Relaxed point defects in Ta5Si3 (I4/mcm)

Each is one defect in a periodic cell, named by the atoms that it adds and removes. Nearby atoms may have rearranged, and its site needn't be the most stable one. Unless it was free, the lattice is the bulk crystal's, which may come from another functional.

Ag in place of one Ta atom (AgSi18Ta29), relaxed in r2SCAN:
48
Lattice="0 9.9574 0 -9.9574 0 0 4.9787 -4.9787 7.6413" pbc="T T T"
Ta -2.184 0.733 0.002
Si -6.588 1.635 0.002
Ag -9.204 2.258 0.003
Ta -4.184 2.802 0.002
Si -1.637 3.33 0.002
Ta -7.126 4.246 0.001
Ta -2.771 5.717 0.002
Si -8.311 6.617 0.002
Ta -5.745 7.158 0.002
Ta -0.733 7.772 0.002
Si -3.32 8.299 0.001
Ta -7.767 9.173 0.002
Ta -4.957 -0.003 1.272
Si 0.002 0.007 1.293
Si -4.965 4.983 1.263
Ta 0.009 4.983 1.284
Si -6.64 -1.633 2.547
Ta -7.775 0.771 2.524
Ta -5.73 2.792 2.494
Ta -2.775 4.226 2.549
Ta -7.17 5.725 2.534
Si -1.655 6.626 2.522
Ta -4.239 7.181 2.528
Ta -2.188 -0.761 2.551
Si -3.317 1.642 2.572
Ta -0.732 2.204 2.599
Ta 0.732 7.76 2.562
Si 1.66 3.341 2.721
Ta -4.996 0.023 3.812
Si 0.005 -0.008 3.836
Si -4.973 4.971 3.809
Ta -0.017 5.001 3.833
Si -3.318 -1.637 4.923
Ta -5.71 -2.775 5.047
Ta 2.204 -0.753 5.096
Ta -2.191 0.747 5.112
Si 3.324 1.647 5.123
Ta 0.74 2.202 5.117
Ta -4.247 2.782 5.082
Si -1.661 3.346 5.098
Ta 2.791 4.218 5.094
Ta -2.797 5.751 5.122
Si 1.662 6.62 5.072
Ta -0.751 -2.187 5.151
Ta -4.969 0.003 6.361
Si 0.014 0.004 6.382
Si -4.976 4.985 6.352
Ta 0.021 4.976 6.373

Ag in place of one Si atom (AgSi17Ta30), relaxed in r2SCAN:
48
Lattice="0 9.9574 0 -9.9574 0 0 4.9787 -4.9787 7.6413" pbc="T T T"
Ta -2.184 0.747 0.002
Si -6.606 1.644 0.002
Ta -9.199 2.178 0.002
Ta -4.23 2.793 0.002
Si -1.655 3.322 0.002
Ta -7.133 4.16 0.002
Ta -2.799 5.735 0.002
Ag -8.281 6.652 0.002
Ta -5.661 7.196 0.002
Ta -0.816 7.801 0.002
Si -3.332 8.328 0.002
Ta -7.738 9.273 0.002
Ta -4.967 0.01 1.277
Si 0.009 -0.006 1.28
Ta -0.033 4.943 1.275
Si -4.983 4.985 1.28
Si -6.615 -1.639 2.523
Ta -0.742 2.187 2.547
Si -8.303 3.337 2.534
Ta -2.79 4.234 2.546
Si -1.639 6.631 2.534
Ta -2.181 -0.746 2.558
Ta -7.762 0.756 2.569
Si -3.33 1.646 2.561
Ta -5.722 2.795 2.558
Ta -7.152 5.724 2.564
Ta -4.22 7.171 2.569
Ta 0.747 7.782 2.563
Ta -4.976 0 3.837
Si 0.006 0.004 3.822
Si -4.973 4.982 3.823
Ta 0.003 4.979 3.808
Ta -5.721 -2.792 5.097
Ta -0.743 -2.183 5.087
Si -3.324 -1.641 5.112
Ta 2.189 -0.744 5.098
Ta -2.173 0.745 5.082
Si -6.617 1.652 5.111
Ta 0.758 2.193 5.076
Ta -4.231 2.803 5.082
Si -1.637 3.34 5.122
Ta 2.798 4.233 5.088
Ta -2.783 5.735 5.076
Si 1.649 6.625 5.085
Ta -5.011 -0.035 6.371
Si -0.004 0.007 6.365
Si -4.97 4.973 6.365
Ta 0.012 4.988 6.369
